Relaxed structures: amorphous SiO2/HfO2 with an oxide layer of 50% Tc and 50% Ti

Each slab has the added oxide between SiO2 below and HfO2 above. Learned potentials melted, quenched and relaxed it. DFT then relaxed only its middle, for up to 12 steps.

A slab (Hf24O118Si24Tc4Ti4), relaxed in r2SCAN:
174
Lattice="10.5 0 0 0 10.5 0 0 0 31" pbc="T T F"
O 6.755 5.609 5.446
O 3.919 6.022 5.436
O 9.316 6.219 5.454
O 10.026 8.776 5.453
O 8.464 3.611 5.621
O 1.366 6.71 5.619
O 8.96 0.891 5.835
Si 8.218 5.173 6.02
Si 10.4 7.28 6.02
O 2.693 2.35 6.133
Si 5.292 5.45 6.12
O 5.055 3.831 6.187
O 0.951 0.298 6.3
Si 9.948 10.167 6.303
Si 8.991 2.382 6.54
Si 2.692 6.386 6.471
O 4.995 1.237 6.828
Si 4.161 2.634 6.805
O 0.071 2.704 6.812
Si 1.38 1.749 6.899
O 3.12 7.67 7.365
O 5.299 9.043 7.439
O 5.401 6.365 7.487
O 2.547 5.173 7.564
O 8.339 5.241 7.639
O 10.437 7.407 7.651
O 9.418 9.768 7.801
O 8.08 2.36 7.894
Si 5.199 0.071 7.954
Si 4.609 7.704 8.022
O 3.86 3.095 8.327
O 1.715 1.569 8.462
O 6.625 0.3 8.661
Si 9.597 8.398 8.651
O 3.906 0.121 8.932
Si 3.162 4.442 8.892
O 8.208 7.57 8.92
Si 8.342 5.941 9.079
Si 7.503 1.547 9.169
Si 2.713 0.986 9.576
O 4.371 5.162 9.691
O 4.514 7.706 9.654
O 7.142 5.289 9.931
O 1.981 4.334 9.997
O 9.675 5.71 10.008
O 8.757 1.084 10.074
O 10.334 8.691 10.052
O 6.498 2.34 10.186
O 1.772 0.132 10.556
O 3.353 2.086 10.56
Si 4.383 6.45 10.687
Si 2.127 4.858 11.545
Si 6.869 5.303 11.532
O 2.972 6.276 11.509
Si 9.785 5.818 11.637
Si 8.888 0.835 11.67
O 5.67 6.402 11.693
Si 10.109 8.776 11.666
Si 6.365 2.395 11.813
O 8.815 9.731 11.941
Si 1.255 0.435 12.06
O 10.38 1.329 12.105
O 0.609 5.006 12.1
Si 3.453 2.249 12.154
O 6.305 3.953 12.177
O 8.326 5.433 12.247
O 9.957 7.304 12.222
O 7.661 1.601 12.412
O 2.968 3.778 12.446
O 4.99 1.855 12.5
O 0.834 9.439 12.514
O 2.424 1.205 12.877
O 3.779 8.758 13.226
O 2.207 6.843 14.444
Tc 3.038 8.29 14.664
O 1.058 3.212 14.869
O 1.982 9.488 15.205
O 7.031 9.413 15.375
O 7.849 1.382 15.975
O 4.305 8.054 15.962
Tc 1.921 3.171 16.289
O 2.92 1.754 16.4
O 2.972 4.559 16.457
Tc 7.124 0.02 16.612
O 5.414 0.616 16.813
O 5.853 4.682 16.777
O 8.749 4.29 17.12
O 8.193 7.205 17.153
Ti 7.374 5.469 17.317
O 0.857 3.187 17.632
O 8.665 9.98 17.581
Hf 4.508 8.223 17.942
Ti 4.113 1.26 18.084
Hf 4.313 4.986 18.084
O 6.399 9.272 18.204
O 5.723 6.584 18.285
O 4.596 2.95 18.417
O 3.053 6.784 18.372
Ti 8.579 8.334 18.408
O 3.402 9.86 18.434
O 7.33 2.46 18.526
O 0.738 9.717 18.747
Ti 8.728 3.471 18.766
O 2.443 1.512 19.052
O 7.693 5.207 19.162
O 2.572 4.536 19.433
O 9.861 2.116 19.545
O 9.978 7.527 19.512
O 5.143 0.918 19.649
Hf 1.508 6.36 19.801
Tc 1.958 10.256 19.808
O 0.033 4.712 19.932
O 5.227 4.717 20.025
Hf 1.284 2.961 20.069
O 4.95 8.097 20.054
Hf 6.131 2.656 20.172
O 7.66 8.325 20.19
Hf 6.204 9.879 20.337
Hf 6.371 6.437 20.361
O 1.938 8.344 20.369
O 0.97 0.798 20.85
O 7.434 0.851 20.855
O 7.985 3.369 20.906
O 3.173 10.097 21.174
Hf 9.326 1.269 21.387
O 2.721 6.278 21.401
Hf 9.301 7.919 21.465
O 2.457 3.128 21.616
Hf 3.811 4.487 21.606
Hf 9.292 4.711 21.596
O 7.968 6.286 21.638
Hf 3.716 8.145 21.641
O 9.781 9.828 21.836
O 5.294 3.042 21.969
O 10.379 2.95 22.011
O 0.066 6.42 21.966
O 5.198 6.426 22.021
O 5.429 9.519 22.069
O 4.022 1.129 23.671
O 9.272 1.134 23.669
O 4.026 4.629 23.672
O 9.275 4.635 23.67
O 4.028 8.134 23.674
O 9.279 8.127 23.672
O 1.297 1.128 23.865
O 6.546 1.13 23.868
O 1.301 4.629 23.867
O 6.551 4.63 23.866
O 1.306 8.128 23.865
O 6.553 8.127 23.867
Hf 0.183 2.879 24.152
Hf 5.432 2.88 24.155
Hf 0.185 6.38 24.156
Hf 5.436 6.379 24.156
Hf 0.185 9.877 24.152
Hf 5.434 9.878 24.156
Hf 2.768 1.127 25.254
Hf 8.017 1.129 25.253
Hf 2.768 4.627 25.255
Hf 8.02 4.63 25.255
Hf 2.771 8.128 25.257
Hf 8.022 8.128 25.256
O 4.059 2.878 25.624
O 9.31 2.882 25.621
O 4.063 6.376 25.625
O 9.314 6.379 25.627
O 4.063 9.88 25.629
O 9.312 9.881 25.62
O 1.619 2.877 25.681
O 6.87 2.881 25.682
O 1.622 6.379 25.685
O 6.873 6.379 25.684
O 1.621 9.877 25.681
O 6.872 9.878 25.682

A slab (Hf24O118Si24Tc4Ti4), relaxed in r2SCAN:
174
Lattice="10.5 0 0 0 10.5 0 0 0 31" pbc="T T F"
O 10.09 9.16 5.325
O 9.346 1.275 5.409
O 10.116 6.56 5.395
O 9.196 4.045 5.541
O 2.081 8.043 5.635
Si 0.441 7.893 5.906
O 7.469 5.895 6.075
Si 9.2 10.285 6.101
Si 9.087 5.543 6.186
O 4.703 9.292 6.225
O 7.614 9.796 6.197
Si 9.341 2.633 6.33
O 5.853 1.203 6.391
O 4.55 5.86 6.382
Si 3.198 8.731 6.707
Si 6.062 10.117 6.737
Si 6.083 5.442 6.848
O 5.995 3.833 6.852
O 0.166 2.857 7.232
Si 6.465 2.39 7.335
O 8.076 2.392 7.31
O 2.293 9.936 7.301
O 0.282 7.858 7.548
O 10.027 10.475 7.506
O 1.754 5.787 7.649
Si 3.392 6.002 7.583
O 9.614 5.577 7.763
O 3.493 7.612 7.86
Si 1.002 10.329 8.201
O 6.267 6.156 8.291
Si 0.398 6.431 8.358
O 6.15 9.936 8.353
O 3.85 4.76 8.553
O 1.461 1.271 8.782
Si 0.568 2.601 8.774
O 6.029 2.026 8.852
O 1.486 3.825 9.397
Si 6.473 0.538 9.467
O 8.058 0.613 9.621
O 0.81 9.619 9.694
O 9.814 2.49 9.758
Si 6.716 6.031 9.836
O 3.641 0.342 9.907
Si 2.968 4.316 9.889
O 0.241 6.468 9.938
O 6.978 4.469 10.211
O 8.102 6.832 10.179
Si 8.919 1.484 10.64
O 3.529 2.998 10.689
O 3.071 5.707 10.795
O 5.563 6.563 10.82
O 5.976 10.316 10.84
Si 9.46 6.353 10.946
Si 3.142 1.457 11.042
Si 4.412 9.99 11.103
O 3.904 8.454 11.178
Si 0.706 10.354 11.161
O 1.585 1.212 11.363
O 9.725 0.398 11.499
Si 7.805 4.019 11.535
O 9.194 4.856 11.514
Si 4.106 6.833 11.451
O 8.005 2.428 11.58
O 3.949 0.614 12.234
O 9.858 7.269 12.191
O 1.07 9.282 12.308
O 6.915 4.42 12.849
O 4.039 6.673 13.059
Si 0.388 8.072 13.117
O 4.277 3.36 13.462
O 0.151 2.771 13.569
O 1.58 7.211 13.764
Tc 5.834 3.524 14.064
O 6.487 2.009 14.337
Si 3.147 7.359 14.261
O 9.863 8.591 14.308
O 3.571 8.916 14.432
O 2.186 1.178 14.744
Tc 0.634 2.041 15.004
O 10.004 0.865 15.53
O 8.664 3.659 15.467
O 5.794 4.423 15.501
Ti 3.264 10.346 15.566
O 3.344 6.585 15.654
O 1.317 9.358 15.846
O 4.679 0.696 16.06
Tc 10.219 8.733 16.108
O 0.89 3.188 16.208
O 7.861 6.202 16.378
O 10.49 7.163 16.565
O 8.533 9.111 16.606
O 5.52 8.878 16.846
Tc 8.309 4.556 16.851
Ti 6.642 7.605 17.2
Ti 3.736 6.233 17.43
O 2.997 10.122 17.514
O 7.149 3.705 17.831
O 3.355 4.505 17.822
O 9.7 4.64 17.791
O 5.524 6.315 17.755
O 10.492 9.58 17.981
Hf 5.014 0.05 18.056
O 6.883 0.664 18.354
O 3.089 7.433 18.618
O 7.32 8.228 18.736
Hf 8.589 10.077 18.686
Ti 1.593 10.257 18.651
O 4.551 1.838 18.823
O 1.343 1.446 19.024
O 9.067 1.468 19.17
Hf 3.566 3.489 19.435
Hf 6.997 2.383 19.6
O 5.047 9.495 20.042
O 1.612 3.731 20.21
O 5.499 3.849 20.168
Hf 10.459 2.478 20.272
O 2.031 9.497 20.25
O 8.602 3.551 20.388
O 3.504 5.467 20.468
O 8.627 9.442 20.477
Hf 3.409 7.71 20.583
Hf 7.112 8.141 20.785
O 6.522 1.367 21.165
O 8.226 6.58 21.177
O 5.32 6.998 21.242
O 1.806 6.988 21.536
O 3.548 1.3 21.628
O 0.369 1.245 21.676
Hf 5.226 0.07 21.836
Hf 1.845 5.06 21.791
Hf 5.142 5.055 21.771
Hf 2.039 0.198 21.92
Hf 8.62 4.865 21.898
O 10.494 4.151 22.254
O 3.486 4.063 22.447
O 6.874 4.151 22.421
O 3.487 9.178 22.353
O 6.67 9.195 22.395
O 1.679 5.198 24.02
O 5.195 5.195 24.021
O 8.683 5.2 24.023
O 5.196 10.445 24.027
O 8.696 10.45 24.024
O 1.684 10.45 24.023
O 1.685 2.674 24.213
O 5.188 2.669 24.211
O 8.685 2.673 24.215
O 1.69 7.925 24.209
O 5.192 7.922 24.215
O 8.691 7.923 24.22
Hf 3.436 3.788 24.501
Hf 6.936 3.792 24.505
Hf 10.434 3.793 24.504
Hf 3.441 9.041 24.506
Hf 6.943 9.04 24.509
Hf 10.441 9.045 24.506
Hf 1.685 1.208 25.605
Hf 5.189 1.207 25.606
Hf 8.688 1.207 25.606
Hf 1.687 6.458 25.6
Hf 5.19 6.454 25.603
Hf 8.689 6.455 25.607
O 3.437 2.357 26.031
O 6.934 2.358 26.035
O 10.435 2.359 26.033
O 3.437 5.165 25.965
O 6.938 5.165 25.979
O 10.434 5.166 25.975
O 3.438 7.605 26.031
O 6.938 7.607 26.036
O 10.443 7.608 26.033
O 3.438 10.416 25.973
O 6.944 10.417 25.978
O 10.441 10.416 25.98

A slab (Hf24O118Si24Tc4Ti4), relaxed in r2SCAN:
174
Lattice="10.5 0 0 0 10.5 0 0 0 31" pbc="T T F"
O 8.869 8.301 5.394
O 10.175 5.834 5.515
O 6.502 7.397 5.641
O 6.655 10.052 5.644
O 0.759 0.532 5.651
O 0.396 3.266 5.697
O 6.299 2.237 5.78
O 8.28 4 5.795
O 0.887 8.255 5.956
Si 7.415 8.677 6.038
Si 10.03 7.358 6.082
Si 9.808 4.388 6.189
O 5.803 4.938 6.193
Si 6.811 3.659 6.387
Si 0.844 1.93 6.502
Si 6.358 0.833 6.625
Si 0.954 9.727 6.637
Si 6.037 6.415 6.836
O 2.39 1.992 7.065
O 4.859 0.7 7.341
O 2.43 9.941 7.305
O 7.738 0.859 7.524
O 4.779 7.23 7.478
O 9.678 7.114 7.645
O 10.222 1.77 7.701
O 7.6 8.695 7.68
O 10.159 9.803 7.659
Si 3.263 0.778 7.775
O 9.866 4.404 7.804
O 6.827 3.411 7.983
O 7.197 6.24 7.995
Si 9.21 0.554 8.171
Si 8.287 7.394 8.413
O 2.878 5.903 8.545
O 4.265 3.652 8.802
Si 3.914 7.117 8.821
Si 5.82 3.377 9.218
O 1.563 3.837 9.157
Si 10.454 4.03 9.24
O 3.121 0.942 9.39
Si 2.995 4.508 9.35
O 3.028 8.347 9.388
O 8.933 0.297 9.746
O 5.953 1.929 9.908
O 8.61 7.593 9.971
O 10.04 2.702 10.077
O 4.89 6.72 10.063
O 9.879 5.189 10.223
O 6.336 4.47 10.277
O 0.722 8.044 10.684
O 3.293 4.82 10.928
Si 2.299 8.371 10.856
Si 2.896 0.851 11
Si 9.682 7.874 11.182
Si 8.668 0.213 11.351
Si 4.165 6.122 11.402
O 2.416 9.868 11.431
Si 5.871 1.57 11.487
O 1.713 1.888 11.489
Si 0.156 2.404 11.559
O 7.101 0.524 11.74
O 4.339 1.076 11.741
Si 9.517 5.083 11.817
O 3.1 7.295 11.824
Si 6.448 4.445 11.887
O 9.105 9.232 11.858
O 9.656 1.26 12.122
O 7.981 4.767 12.252
O 9.717 6.64 12.259
O 6.083 2.934 12.367
O 10.464 3.842 12.36
O 5.35 5.58 12.403
O 3.919 6.758 14.785
O 6.781 7.176 14.987
O 5.644 4.663 15.391
Tc 5.379 6.326 15.516
O 1.321 6.311 16.546
O 9.13 7.236 16.663
O 7.119 9.26 17.11
O 3.675 0.396 17.205
O 5.484 6.855 17.239
Ti 7.316 7.565 17.332
O 9.879 4.751 17.4
Tc 10.472 6.456 17.51
O 1.964 3.768 17.846
O 4.691 4.32 18.177
O 7.526 5.452 18.37
O 0.519 7.867 18.512
O 8.746 0.525 18.842
O 3.644 8.647 18.813
Tc 3.66 10.387 18.797
Ti 7.348 10.007 18.921
O 5.489 0.141 18.998
O 1.844 0.269 19.012
Tc 3.119 3.981 19.009
Ti 9.129 4.221 19.125
O 7.623 7.962 19.114
Ti 6.218 4.66 19.24
O 3.657 2.275 19.348
O 10.201 2.85 19.41
O 7.398 3.161 19.38
O 10.223 5.871 19.421
O 2.942 5.74 19.466
Hf 0.124 0.938 19.944
O 5.702 6.141 20.374
Hf 3.714 7.312 20.638
Hf 0.221 7.653 20.571
O 10.126 9.581 20.616
O 3.695 0.132 20.82
O 2.435 3.71 20.814
O 7.465 9.705 20.801
O 5.416 3.714 20.96
O 8.635 4.479 21.031
Hf 7.038 7.651 21.099
O 2.055 8.323 21.053
O 5.218 8.486 21.16
Hf 7.454 2.579 21.373
O 1.306 1.155 21.54
Hf 3.903 2.141 21.507
O 8.934 1.276 21.722
O 9.004 7.475 21.692
O 5.89 1.368 21.804
O 0.588 6.173 22.023
O 3.624 6.056 22.204
Hf 8.929 9.862 22.353
Hf 1.893 4.739 22.541
Hf 5.433 5.021 22.533
Hf 2.073 10.055 22.484
Hf 5.244 10.058 22.516
Hf 9.144 5.482 22.63
O 7.067 6.212 22.636
O 3.721 3.631 23.036
O 7.109 3.638 23.029
O 0.123 3.918 23.043
O 7.106 9.02 23.031
O 0.238 9.153 23.042
O 3.631 0.908 23.06
O 3.664 8.861 23.073
O 1.917 4.89 24.667
O 5.419 4.885 24.664
O 8.924 4.888 24.663
O 1.913 10.139 24.655
O 5.416 10.135 24.654
O 8.921 10.139 24.659
O 5.421 7.608 24.849
O 1.92 2.363 24.863
O 5.416 2.359 24.853
O 8.921 2.361 24.858
O 1.921 7.61 24.855
O 8.925 7.61 24.852
Hf 7.169 3.476 25.144
Hf 0.172 8.729 25.141
Hf 3.671 8.725 25.135
Hf 7.173 8.726 25.138
Hf 0.171 3.479 25.151
Hf 3.669 3.477 25.15
Hf 1.918 0.887 26.245
Hf 5.417 0.887 26.24
Hf 8.919 0.89 26.245
Hf 1.921 6.144 26.25
Hf 5.422 6.141 26.245
Hf 8.923 6.142 26.245
O 0.17 4.849 26.625
O 3.671 4.848 26.621
O 7.174 4.846 26.616
O 0.169 10.097 26.616
O 3.666 10.094 26.606
O 7.168 10.095 26.611
O 0.168 2.038 26.677
O 3.67 2.036 26.678
O 7.165 2.036 26.668
O 0.172 7.293 26.673
O 3.674 7.291 26.668
O 7.172 7.288 26.666

A slab (Hf24O118Si24Tc4Ti4), relaxed in r2SCAN:
174
Lattice="10.5 0 0 0 10.5 0 0 0 31" pbc="T T F"
O 4.819 0.511 5.409
O 2.461 5.691 5.573
O 5.513 8.206 5.561
O 10.147 10.12 5.649
O 2.208 0.648 5.737
O 5.112 5.533 5.75
O 7.657 6.452 5.714
O 1.726 8.403 5.676
O 7.354 10.024 5.677
O 3.628 3.132 5.763
O 10.402 6.494 5.943
Si 5.764 9.775 6.004
Si 3.611 1.467 6.086
Si 3.704 4.766 6.176
Si 6.106 6.777 6.153
Si 1.471 6.856 6.21
Si 1.202 9.896 6.156
Si 8.765 9.824 6.494
Si 8.962 6.721 6.685
O 8.879 8.307 7.09
O 5.441 9.821 7.611
O 8.666 0.412 7.683
O 3.866 1.414 7.686
O 8.414 3.063 7.831
O 3.632 4.993 7.796
O 1.766 6.825 7.82
O 6.324 6.992 7.758
O 1.096 9.805 7.76
O 8.94 5.704 7.965
Si 5.03 0.634 8.503
Si 7.987 1.631 8.48
O 6.371 1.542 8.553
Si 3.048 6.274 8.641
Si 8.961 4.293 8.761
O 4.09 7.516 8.839
O 0.04 3.918 9.122
Si 5.683 7.46 9.155
Si 0.901 10.202 9.293
O 0.975 1.321 9.351
O 4.386 0.31 9.936
O 6.34 8.743 9.935
O 8.561 1.596 9.98
Si 0.912 2.814 9.992
O 7.882 4.353 10.011
O 10.002 9.823 10.014
O 2.722 5.762 10.122
O 1.944 9.259 10.122
O 2.51 3.074 10.202
O 5.905 6.296 10.259
O 5.266 3.542 10.892
Si 6.859 3.938 11.246
O 10.484 2.815 11.341
Si 3.687 3.193 11.342
Si 9.037 2.066 11.459
Si 6.747 9.044 11.508
Si 4.347 0.255 11.566
Si 9.716 9.834 11.613
Si 2.945 5.938 11.714
Si 1.976 8.818 11.697
O 8.33 9.053 11.723
Si 5.859 6.408 11.887
O 5.882 10.347 11.973
O 3.856 1.731 12.063
O 7.728 2.816 12.051
O 1.987 7.219 12.051
O 3.321 9.629 12.173
O 9.381 0.754 12.313
O 2.994 4.381 12.263
O 6.722 5.134 12.34
O 4.331 6.452 12.319
O 0.558 9.29 12.348
O 6.393 7.795 12.457
O 10.134 3.11 14.124
O 4.771 0.925 14.87
O 10.284 0.62 15.191
O 0.331 7.867 15.358
Tc 10.401 2.25 15.53
O 4.763 3.46 15.774
O 5.734 6.635 15.752
O 9.342 5.678 16.07
Tc 4.901 1.865 16.249
O 1.501 2.617 16.165
O 1.465 5.663 16.436
O 4.643 9.034 16.423
Tc 10.497 6.781 16.58
O 9.197 2.71 16.736
O 6.455 1.577 17.009
Tc 5.083 7.525 17.005
O 3.612 1.448 17.386
O 9.181 7.822 17.506
O 3.692 6.727 17.674
O 8.403 0.112 17.954
Ti 1.999 2.394 18.115
Ti 2.198 5.326 18.148
O 0.986 0.914 18.344
O 3.306 3.947 18.27
O 0.869 7.01 18.335
O 6.295 7.751 18.305
Hf 8.036 2.135 18.364
O 0.85 3.92 18.432
Ti 8.381 9.018 18.578
O 6.872 3.639 18.755
O 9.617 2.341 19.909
O 9.819 9.146 19.881
O 7.24 1.422 20.118
O 1.947 5.642 20.134
O 4.644 5.825 20.132
O 1.91 2.248 20.183
O 7.284 9.075 20.176
O 1.83 9.201 20.226
Hf 0.653 0.398 20.274
O 4.809 2.09 20.328
Hf 5.793 4.138 20.327
O 9.911 5.664 20.26
O 4.761 9.408 20.288
O 7.107 5.835 20.352
Hf 0.588 7.413 20.356
Hf 0.47 3.941 20.508
Hf 5.838 7.497 20.542
Ti 5.669 0.487 20.81
Hf 8.4 2.119 21.683
Hf 3.257 2.252 21.744
Hf 3.241 5.737 21.71
Hf 8.501 5.687 21.733
Hf 3.205 9.247 21.722
O 9.617 0.44 21.75
Hf 8.51 9.196 21.773
O 4.296 4.006 21.889
O 4.331 7.51 21.947
O 9.604 7.503 21.864
O 7.006 3.794 21.994
O 9.53 3.849 21.977
O 1.813 0.489 22.076
O 1.798 7.403 22.097
O 7.005 0.369 22.242
O 4.344 0.488 22.164
O 1.766 3.953 22.15
O 7.047 7.538 22.219
O 2.922 2.187 23.821
O 8.175 2.188 23.839
O 2.918 5.686 23.821
O 8.17 5.691 23.838
O 2.924 9.2 23.822
O 8.179 9.197 23.839
O 0.393 2.188 24.026
O 5.649 2.19 24.031
O 0.39 5.687 24.022
O 5.644 5.691 24.025
O 0.396 9.189 24.027
O 5.65 9.193 24.03
Hf 1.51 0.44 24.308
Hf 6.764 0.441 24.325
Hf 1.506 3.938 24.305
Hf 6.76 3.94 24.321
Hf 1.505 7.438 24.304
Hf 6.76 7.441 24.322
Hf 4.17 2.189 25.412
Hf 9.427 2.185 25.422
Hf 4.168 5.689 25.409
Hf 9.424 5.686 25.421
Hf 4.172 9.193 25.41
Hf 9.429 9.188 25.422
O 0.076 0.437 25.842
O 2.879 0.444 25.783
O 5.319 0.44 25.844
O 8.133 0.44 25.801
O 0.072 3.937 25.84
O 2.875 3.941 25.778
O 5.315 3.942 25.839
O 8.129 3.939 25.795
O 0.072 7.434 25.837
O 2.876 7.442 25.773
O 5.315 7.44 25.841
O 8.13 7.44 25.795

A slab (Hf24O118Si24Tc4Ti4), relaxed in r2SCAN:
174
Lattice="10.5 0 0 0 10.5 0 0 0 30" pbc="T T F"
O 3.032 5.545 5.001
O 1.016 7.548 5.035
O 3.666 2.724 5.078
O 10.329 9.98 5.226
O 8.821 7.913 5.302
O 6.169 8.656 5.426
O 4.324 0.111 5.462
O 1.853 0.997 5.609
O 9.912 2.078 5.722
O 6.963 6.157 5.666
Si 2.386 6.914 5.683
O 3.54 8.05 5.663
Si 10.304 8.427 5.704
Si 3.625 4.202 5.767
Si 3.38 1.358 5.929
Si 0.332 0.782 6.045
Si 7.364 7.682 5.969
Si 4.714 9.126 6.007
O 5.187 4.408 6.135
O 7.902 3.769 6.154
O 10.488 4.592 6.446
Si 6.7 4.818 6.512
Si 9.413 3.357 6.59
O 2.556 3.998 6.991
O 1.871 6.428 7.167
O 10.494 8.426 7.334
Si 1.29 4.928 7.402
O 3.558 1.579 7.536
O 0.295 0.471 7.648
O 7.48 7.823 7.569
O 4.841 9.188 7.608
O 6.272 0.984 7.664
O 6.757 5.049 8.123
O 9.469 2.91 8.15
Si 10.331 9.633 8.424
Si 5.4 0.004 8.556
O 4.723 3.605 8.75
Si 3.653 2.274 8.939
O 0.819 4.678 8.908
Si 7.538 8.613 8.998
O 8.848 9.578 9.022
Si 0.401 3.118 9.138
O 1.995 2.485 9.327
Si 5.96 4.417 9.397
O 6.335 9.562 9.517
O 4.436 0.965 9.633
O 0.83 9.357 9.677
O 7.601 7.454 10.147
O 5.548 5.716 10.293
O 6.741 3.445 10.476
O 10.178 3.021 10.555
O 3.059 8.774 10.978
Si 6.48 6.782 11.089
Si 1.53 9.312 11.099
O 1.622 0.351 11.684
O 5.475 7.892 11.726
O 7.605 1.302 11.85
Si 7.169 2.872 11.917
Si 10.154 3.704 11.999
Si 3.973 8.158 12.153
O 0.8 8.403 12.234
O 7.238 6.049 12.309
O 4.168 1.563 12.385
O 8.57 3.594 12.445
O 10.303 5.238 12.4
O 0.705 2.734 12.784
O 3.226 6.912 12.828
Si 0.83 1.142 12.85
O 9.909 0.455 13.052
Si 8.273 0.594 13.157
O 6.213 3.119 13.22
O 4.031 9.389 13.337
O 7.679 9.635 13.389
Hf 8.636 5.653 13.557
Tc 3.714 0.628 13.67
Si 0.548 7.884 13.749
O 9.48 7.515 13.934
O 1.986 0.988 14.088
O 3.145 4.362 14.057
O 1.224 6.403 14.139
O 8.003 1.505 14.467
Tc 2.954 5.949 14.497
O 4.617 6.675 14.797
O 1.192 8.839 14.867
O 4.632 1.066 15.018
Ti 6.963 2.944 14.956
O 8.092 4.298 14.978
O 7.375 6.751 15.054
Hf 7.81 8.706 15.116
O 0.267 3.457 15.313
Ti 5.93 5.992 15.881
O 5.587 4.178 16.037
O 6.311 9.531 16.108
O 0.344 0.766 16.212
O 2.668 5.902 16.252
O 9.226 9.157 16.293
Tc 0.503 2.445 16.631
O 6.716 2.064 16.692
Hf 0.598 9.171 16.807
O 2.191 2.554 17.154
O 5.726 6.689 17.447
Hf 6.012 0.357 17.5
O 0.349 7.287 17.588
O 9.87 2.817 17.806
Ti 5.724 3.405 17.794
O 2.504 8.589 17.762
O 4.759 1.833 18.306
Hf 2.157 6.499 18.273
O 1.567 4.543 18.649
O 7.147 3.994 18.652
O 7.992 7.888 18.656
O 5.017 9.483 18.724
O 7.541 0.1 18.797
O 4.281 4.245 18.78
O 0.202 9.73 18.779
Hf 2.804 2.688 19.125
Hf 6.142 7.757 19.129
O 2.665 0.544 19.151
Ti 3.223 9.344 19.269
Hf 9.82 7.766 19.403
O 3.846 6.969 19.501
O 9.301 5.883 19.945
O 1.139 6.69 20.012
O 1.099 2.172 20.072
Hf 0.599 4.74 20.436
O 6.298 6.274 20.421
Hf 0.762 0.195 20.459
Hf 7.747 4.691 20.458
Tc 7.637 0.151 20.596
Hf 4.476 5.237 20.558
O 9.187 0.964 20.711
O 6.585 9.12 20.833
O 6.497 1.319 20.899
O 2.692 4.041 20.913
O 2.28 9.214 20.866
O 9.437 3.685 21.019
O 5.921 3.871 21.036
O 9.571 9.016 20.976
O 0.774 5.061 22.626
O 4.283 5.06 22.622
O 7.779 5.06 22.625
O 0.778 10.313 22.625
O 4.285 10.315 22.62
O 7.788 10.309 22.629
O 0.778 2.536 22.814
O 4.281 2.539 22.815
O 7.779 2.532 22.815
O 0.782 7.788 22.817
O 4.286 7.79 22.805
O 7.788 7.785 22.817
Hf 2.529 3.656 23.107
Hf 6.032 3.657 23.109
Hf 9.527 3.655 23.107
Hf 2.535 8.908 23.103
Hf 6.039 8.908 23.104
Hf 9.535 8.908 23.115
Hf 0.78 1.072 24.206
Hf 4.282 1.073 24.204
Hf 7.781 1.071 24.21
Hf 0.779 6.322 24.206
Hf 4.282 6.325 24.199
Hf 7.781 6.32 24.207
O 2.53 2.225 24.634
O 6.03 2.225 24.639
O 9.529 2.224 24.635
O 2.53 5.036 24.571
O 6.032 5.035 24.578
O 9.529 5.031 24.578
O 2.535 7.475 24.628
O 6.03 7.476 24.629
O 9.532 7.473 24.642
O 2.537 10.284 24.571
O 6.033 10.284 24.573
O 9.536 10.283 24.586
